Relaxed surfaces of CaIn5Pb2 (P4/mmm)

Miller indices refer to the conventional cell with roughly a = 4.8 Å, c = 9.5 Å. A slab's termination, or an adsorbate's site, needn't be the most stable one. Unless it was free, the lattice is the bulk crystal's, which may come from another functional.

A (001) slab (4 Ca, 20 In and 8 Pb atoms), relaxed in r2SCAN:
32
Lattice="4.7628 0 0 0 9.5256 0 0 0 34.4556" pbc="T T F"
Pb 2.381 7.251 7.75
Pb 0 0.064 8.007
In 0 2.559 9.925
In 2.381 4.778 9.875
In 0 6.958 9.951
In 2.381 9.497 10.105
In 2.381 7.106 12.232
Ca 0 0.01 12.339
In 2.381 2.376 12.255
Ca 0 4.734 12.362
In 2.381 9.479 14.593
In 0 2.455 14.692
In 0 7.048 14.677
In 2.381 4.723 14.805
Pb 0 0.006 16.837
Pb 2.381 7.17 17.172
Pb 2.381 2.407 17.284
Pb 0 4.769 17.618
In 2.381 9.486 19.651
In 0 2.285 19.778
In 0 7.218 19.764
In 2.381 4.717 19.863
Ca 0 4.773 22.117
Ca 0 9.497 22.094
In 2.381 2.343 22.223
In 2.381 7.139 22.201
In 2.381 4.734 24.351
In 0 2.195 24.505
In 0 7.321 24.531
In 2.381 0.015 24.58
Pb 0 4.827 26.449
Pb 2.381 2.488 26.706

A (001) slab (2 Ca, 10 In and 4 Pb atoms), relaxed in r2SCAN with the first 8 atoms held:
16
Lattice="4.7628 0 0 0 4.7628 0 0 0 31.9536" pbc="T T F"
Ca 0 0 12.369
In 2.381 2.381 12.369
In 2.381 0 14.726
In 0 2.381 14.726
Pb 0 0 17.228
Pb 2.381 2.381 17.228
In 2.381 0 19.73
In 0 2.381 19.73
Pb 0 0 7.75
Pb 2.381 2.381 7.669
In 2.381 0 10.001
In 0 2.381 10.001
Ca 0 0 22.057
In 2.381 2.381 22.116
In 2.381 0 24.405
In 0 2.381 24.405

A (112) slab (4 Ca, 20 In and 8 Pb atoms), relaxed in r2SCAN:
32
Lattice="6.7356 0 0 0 11.8239 0 0 0 23.4065" pbc="T T F"
In 0 9.976 7.5
Pb 0 4.91 7.593
Ca 3.368 10.168 7.615
In 1.511 1.003 7.702
In 5.225 1.003 7.702
In 1.844 7.371 7.656
In 4.892 7.371 7.656
Pb 3.368 3.583 7.782
Pb 0 2.534 10.139
In 1.827 5.255 10.223
In 4.908 5.255 10.223
In 1.559 10.889 10.33
In 5.176 10.889 10.33
Ca 0 7.989 10.444
In 3.368 8.296 10.442
Pb 3.368 1.751 10.488
Pb 0 0.48 12.919
In 0 5.759 12.965
Ca 3.368 6.066 12.963
In 1.808 3.166 13.077
In 4.927 3.166 13.077
In 1.54 8.8 13.184
In 5.195 8.8 13.184
Pb 3.368 11.521 13.267
Pb 0 10.472 15.624
In 1.857 1.228 15.704
In 4.878 1.228 15.704
Ca 0 3.887 15.791
In 1.524 6.684 15.75
In 5.212 6.684 15.75
Pb 3.368 9.145 15.813
In 3.368 4.08 15.907

A (113) slab (10 Ca, 50 In and 20 Pb atoms), relaxed in r2SCAN with the first 28 atoms held:
80
Lattice="13.4712 0 0 3.3678 14.0184 0 0 0 26.6931" pbc="T T F"
In 5.052 9.584 11.543
In 8.42 9.584 11.543
In 11.787 9.584 11.543
In 15.155 9.584 11.543
Pb 3.368 12.532 12.179
Pb 6.736 12.532 12.179
Pb 10.103 12.532 12.179
Pb 13.471 12.532 12.179
In 1.684 1.462 12.815
In 5.052 1.462 12.815
In 8.42 1.462 12.815
In 11.787 1.462 12.815
Ca 3.368 4.309 13.347
In 6.736 4.309 13.347
Ca 10.103 4.309 13.347
In 13.471 4.309 13.347
In 5.052 7.157 13.878
In 8.42 7.157 13.878
In 11.787 7.157 13.878
In 15.155 7.157 13.878
Pb 3.368 10.105 14.514
Pb 6.736 10.105 14.514
Pb 10.103 10.105 14.514
Pb 13.471 10.105 14.514
In 5.052 13.053 15.15
In 8.42 13.053 15.15
In 11.787 13.053 15.15
In 15.155 13.053 15.15
Pb 3.418 3.59 7.785
Pb 13.496 4.009 7.871
In 1.878 6.477 8.229
In 5.068 6.281 8.328
In 8.388 6.384 8.299
In 11.635 6.452 8.253
In 13.5 9.137 8.687
Ca 3.408 9.245 8.718
In 6.75 9.179 8.692
Ca 10.105 9.232 8.719
In 5.165 12.031 9.252
In 11.894 11.993 9.328
In 15.038 12.018 9.289
In 8.396 12.05 9.296
Pb 13.348 0.91 9.84
Pb 3.271 0.971 9.879
Pb 6.62 1.085 9.903
Pb 10.008 1.395 10.06
In 5.117 3.924 10.449
In 8.323 4.035 10.353
In 1.783 3.954 10.532
In 11.778 4 10.523
Ca 13.494 6.703 11.103
In 3.374 6.764 11.069
In 10.118 6.786 11.083
Ca 6.733 6.749 11.165
Ca 13.468 1.878 15.519
In 3.376 1.83 15.597
Ca 6.752 1.909 15.594
In 10.11 1.85 15.63
In 5.025 4.619 16.165
In 8.521 4.656 16.158
In 11.85 4.69 16.241
In 1.592 4.594 16.341
Pb 3.292 7.256 16.635
Pb 13.364 7.531 16.787
Pb 10.02 7.642 16.826
Pb 6.635 7.709 16.851
In 4.978 10.587 17.385
In 8.511 10.626 17.433
In 11.737 10.603 17.415
In 15.286 10.621 17.393
Ca 6.72 13.399 17.976
Ca 13.505 13.394 17.979
In 3.385 13.5 17.996
In 10.108 13.467 18
In 4.888 2.15 18.444
In 1.656 2.254 18.398
In 11.79 2.338 18.366
In 8.599 2.136 18.459
Pb 6.734 4.604 18.801
Pb 10.144 5.006 18.912

A (100) slab (3 Ca, 15 In and 6 Pb atoms), relaxed in r2SCAN with the first 8 atoms held:
24
Lattice="4.7628 0 0 0 9.7178 0 0 0 26.927" pbc="T T F"
Ca 0 0 12.273
In 2.381 2.357 12.273
Pb 0 4.859 12.273
In 2.381 7.361 12.273
In 2.381 0 14.654
In 0 2.357 14.654
Pb 2.381 4.859 14.654
In 0 7.361 14.654
Ca 0 0 7.527
Pb 0 4.859 7.451
In 2.381 2.434 7.632
In 2.381 7.284 7.632
Pb 2.381 4.859 9.804
In 2.381 0 9.881
In 0 2.355 9.879
In 0 7.363 9.879
Ca 0 0 16.974
Pb 0 4.859 17.037
In 2.381 2.372 17.055
In 2.381 7.346 17.055
In 2.381 0 19.425
In 0 2.356 19.416
Pb 2.381 4.859 19.391
In 0 7.361 19.416
